Relaxed surfaces of Sb9Al7 (F-43m)

Miller indices refer to the conventional cell with roughly a = 12.5 Å. A slab's termination, or an adsorbate's site, needn't be the most stable one. Unless it was free, the lattice is the bulk crystal's, which may come from another functional.

A (110) slab (21 Al and 27 Sb atoms), relaxed in r2SCAN+rVV10 with the first 16 atoms held:
48
Lattice="8.8179 0 0 0 12.4704 0 0 0 25.4736" pbc="T T F"
Sb 4.409 4.555 11.549
Al 2.188 3.118 11.736
Al 6.63 3.118 11.736
Sb 0 4.679 11.716
Al 2.221 9.353 11.704
Al 6.597 9.353 11.704
Sb 4.409 10.915 11.724
Sb 0 10.791 11.891
Al 0 0.023 13.925
Al 4.409 0 13.925
Sb 2.209 1.556 13.925
Sb 6.609 1.556 13.925
Al 0 6.212 13.925
Sb 4.409 6.235 13.925
Sb 2.033 7.915 13.925
Sb 6.785 7.915 13.925
Sb 0 10.708 6.727
Sb 4.409 4.984 6.994
Sb 0 4.905 7.145
Sb 4.409 11.052 7.134
Al 2.201 9.746 7.847
Al 6.617 9.746 7.847
Al 2.255 3.73 7.923
Al 6.563 3.73 7.923
Sb 0 12.264 9.272
Al 4.409 6.2 9.386
Al 4.409 12.392 9.449
Sb 2.323 1.626 9.53
Sb 6.495 1.626 9.53
Al 0 6.198 9.479
Sb 2.205 7.742 9.588
Sb 6.613 7.742 9.588
Sb 0 4.604 16.076
Sb 0 10.947 16.084
Sb 4.409 10.875 16.094
Al 2.157 2.992 16.191
Al 6.661 2.992 16.191
Al 2.173 9.361 16.203
Al 6.645 9.361 16.203
Sb 4.409 4.446 16.34
Al 0 6.699 17.686
Al 4.409 6.708 17.688
Al 4.409 0.48 17.76
Sb 2.178 1.715 18.531
Sb 6.64 1.715 18.531
Sb 2.197 7.953 18.473
Sb 6.621 7.953 18.473
Sb 0 12.289 18.584

A (110) slab (21 Al and 27 Sb atoms), relaxed in r2SCAN+rVV10:
48
Lattice="8.8179 0 0 0 12.4704 0 0 0 27.5391" pbc="T T F"
Sb 4.409 4.817 7.041
Sb 0 4.808 7.052
Al 2.206 3.626 7.822
Al 6.612 3.626 7.822
Sb 2.188 7.869 9.125
Sb 6.63 7.869 9.125
Sb 0 12.073 9.1
Al 0 6.325 9.337
Al 4.409 6.373 9.298
Sb 2.164 1.488 9.45
Sb 6.654 1.488 9.45
Al 4.409 0.214 9.986
Sb 4.409 4.5 11.333
Al 2.163 9.141 11.414
Al 6.655 9.141 11.414
Sb 0 4.664 11.529
Sb 4.409 10.67 11.636
Sb 0 10.762 11.648
Al 2.154 3.077 11.658
Al 6.664 3.077 11.658
Sb 2.222 1.445 13.77
Sb 6.596 1.445 13.77
Al 0 6.105 13.77
Sb 4.409 6.14 13.77
Sb 2.009 7.857 13.77
Sb 6.809 7.857 13.77
Al 4.409 12.331 13.77
Al 0 12.417 13.77
Al 2.154 3.077 15.882
Al 6.664 3.077 15.882
Sb 4.409 10.67 15.903
Sb 0 10.762 15.892
Sb 0 4.664 16.01
Al 2.163 9.141 16.126
Al 6.655 9.141 16.126
Sb 4.409 4.5 16.207
Al 4.409 0.214 17.553
Sb 2.164 1.488 18.089
Sb 6.654 1.488 18.089
Al 0 6.325 18.202
Al 4.409 6.373 18.241
Sb 2.188 7.869 18.414
Sb 6.63 7.869 18.414
Sb 0 12.073 18.439
Al 2.206 3.626 19.717
Al 6.612 3.626 19.717
Sb 0 4.808 20.487
Sb 4.409 4.817 20.498

A (331) slab (28 Al and 36 Sb atoms), relaxed in r2SCAN+rVV10 with the first 25 atoms held:
64
Lattice="8.8179 0 0 4.409 19.2182 0 0 0 24.6943" pbc="T T F"
Sb 4.409 18.128 10.223
Sb 4.409 7.08 10.386
Al 8.818 7.058 10.392
Al 6.63 16.686 10.371
Al 11.006 16.686 10.371
Sb 8.818 11.981 11.32
Sb 2.209 2.526 11.46
Sb 6.609 2.526 11.46
Sb 4.409 12.14 11.454
Al 4.409 1.011 11.817
Al 8.818 1.034 11.812
Al 6.597 10.624 11.832
Al 11.039 10.624 11.832
Sb 8.818 6.073 12.893
Sb 6.442 15.796 12.862
Sb 11.194 15.796 12.862
Sb 4.409 5.99 13.084
Al 2.188 4.548 13.232
Al 6.63 4.548 13.232
Sb 8.818 14.161 13.247
Al 4.409 14.139 13.252
Sb 4.409 19.061 14.181
Sb 4.409 0.002 14.315
Sb 6.618 9.606 14.321
Sb 11.018 9.606 14.321
Sb 4.409 11.492 7.002
Sb 8.818 11.509 7.017
Sb 2.171 1.771 7.136
Sb 6.647 1.771 7.136
Sb 4.409 19.144 7.536
Al 6.608 10.46 7.963
Al 11.028 10.46 7.963
Al 4.409 0.719 8.08
Sb 4.409 5.09 8.387
Sb 8.818 5.252 8.472
Sb 6.6 14.855 8.477
Sb 11.036 14.855 8.477
Al 8.818 13.456 8.933
Al 2.135 3.722 9.015
Al 6.683 3.722 9.015
Al 4.409 13.396 8.986
Sb 2.048 8.726 10.004
Sb 6.77 8.726 10.004
Sb 8.818 18.202 10.114
Al 8.818 8.058 14.721
Al 4.409 8.112 14.807
Al 6.635 17.654 14.797
Al 11.001 17.654 14.797
Al 4.409 2.313 15.491
Sb 2.114 3.541 15.754
Sb 6.704 3.541 15.754
Al 6.808 11.741 15.836
Al 10.828 11.741 15.836
Sb 4.409 13.002 15.776
Al 8.818 14.775 16.193
Sb 8.818 1.639 16.433
Al 4.409 15.466 16.685
Al 2.189 5.975 16.841
Al 6.629 5.975 16.841
Sb 6.825 16.425 17.122
Sb 10.811 16.425 17.122
Sb 8.818 7.36 17.338
Sb 4.409 7.32 17.381
Sb 8.818 12.376 17.435

A (311) slab (21 Al and 27 Sb atoms), relaxed in r2SCAN+rVV10 with the first 20 atoms held:
48
Lattice="8.8179 0 0 -4.409 14.6228 0 0 0 25.3765" pbc="T T F"
Sb -2.376 14.01 10.608
Sb 2.376 14.01 10.608
Sb 4.409 6.652 10.717
Sb 0 6.75 10.9
Al 2.221 5.967 12.121
Al 6.597 5.967 12.121
Sb 0 13.293 12.127
Al 4.409 13.284 12.148
Sb 2.2 3.322 12.6
Sb 6.618 3.322 12.6
Sb 0 10.428 12.634
Sb 4.409 10.632 12.593
Al 0 2.659 14.007
Al 4.409 2.668 13.987
Al -2.221 9.985 14.014
Al 2.221 9.985 14.014
Sb -2.033 7.363 14.368
Sb 2.033 7.363 14.368
Sb 0 0.005 14.476
Sb 4.409 0.103 14.66
Sb 4.38 13.787 7.52
Sb 0.732 5.333 8.503
Sb 2.16 9.647 8.631
Sb 0.021 2.522 8.678
Sb 4.344 2.452 8.663
Sb -2.23 9.648 8.658
Al -2.84 12.162 8.73
Al 2.785 12.157 8.72
Al 3.308 4.793 9.17
Al 2.156 2.071 10.192
Al 6.591 2.169 10.153
Al 4.36 9.32 10.16
Al -0.024 9.377 10.159
Al -2.189 14.034 15.978
Al 2.196 14.067 15.976
Sb 4.397 4.233 16.142
Al 0.014 6.671 16.087
Sb 4.39 7.481 16.08
Al 4.401 10.138 16.29
Sb 2.096 11.401 16.346
Sb -0.01 3.879 16.42
Sb -2.085 11.352 16.363
Al 2.406 2.806 17.074
Al 6.392 2.816 17.08
Al 0.043 9.899 17.209
Sb 2.926 0.555 18.344
Sb 5.88 0.564 18.347
Sb 0.227 7.717 18.44

A (211) slab (28 Al and 36 Sb atoms), relaxed in r2SCAN+rVV10 with the first 32 atoms held:
64
Lattice="8.8179 0 0 0 21.5994 0 0 0 23.2172" pbc="T T F"
Sb 0 0 9.704
Sb 0 8.105 9.704
Al 0 10.8 9.704
Al 4.409 10.813 9.686
Sb 0 18.69 9.704
Sb 4.409 18.898 9.699
Al 4.409 21.586 9.723
Sb 4.409 8.17 9.902
Sb 2.033 15.369 10.878
Sb 6.785 15.369 10.878
Sb 2.209 4.498 10.979
Sb 6.609 4.498 10.979
Al 2.188 7.187 10.968
Al 6.63 7.187 10.968
Al 2.221 18.013 10.986
Al 6.597 18.013 10.986
Sb 4.409 0.905 12.25
Al 0 3.613 12.231
Al 4.409 3.6 12.25
Sb 4.409 11.49 12.25
Sb 0 11.698 12.245
Sb 4.409 14.4 12.25
Al 0 14.386 12.268
Sb 0 0.97 12.447
Sb 2.376 8.17 13.424
Sb 6.442 8.17 13.424
Al 2.188 10.813 13.532
Al 6.63 10.813 13.532
Sb 2.2 18.898 13.525
Sb 6.618 18.898 13.525
Al 2.221 21.586 13.513
Al 6.597 21.586 13.513
Sb 4.391 14.968 6.916
Al 8.738 18.023 6.915
Sb 8.748 4.209 7.057
Sb 4.434 4.266 7.142
Sb 5.122 7.013 7.338
Al 7.715 6.411 7.96
Sb 8.799 15.481 8.109
Sb 6.52 0.705 8.219
Sb 2.298 0.83 8.234
Sb 2.181 11.407 8.309
Sb 6.634 11.415 8.309
Al 2.164 3.577 8.45
Al 2.287 14.006 8.39
Al 6.497 14.01 8.386
Al 6.595 3.394 8.467
Al 4.38 16.322 9.044
Al 0 17.611 14.189
Al 4.41 17.734 14.499
Sb 8.814 4.715 14.747
Sb 4.402 4.571 14.811
Sb 0.013 15.103 14.849
Al 2.868 14.393 14.892
Al 6.008 14.408 14.928
Sb 0.005 7.576 14.969
Al 2.148 3.273 15.335
Al 6.661 3.273 15.328
Al 4.415 7.495 15.338
Sb 2.956 11.935 15.886
Sb 5.86 11.938 15.88
Sb 1.483 0.828 16.016
Sb 7.331 0.83 16.017
Sb 4.415 16.018 16.408
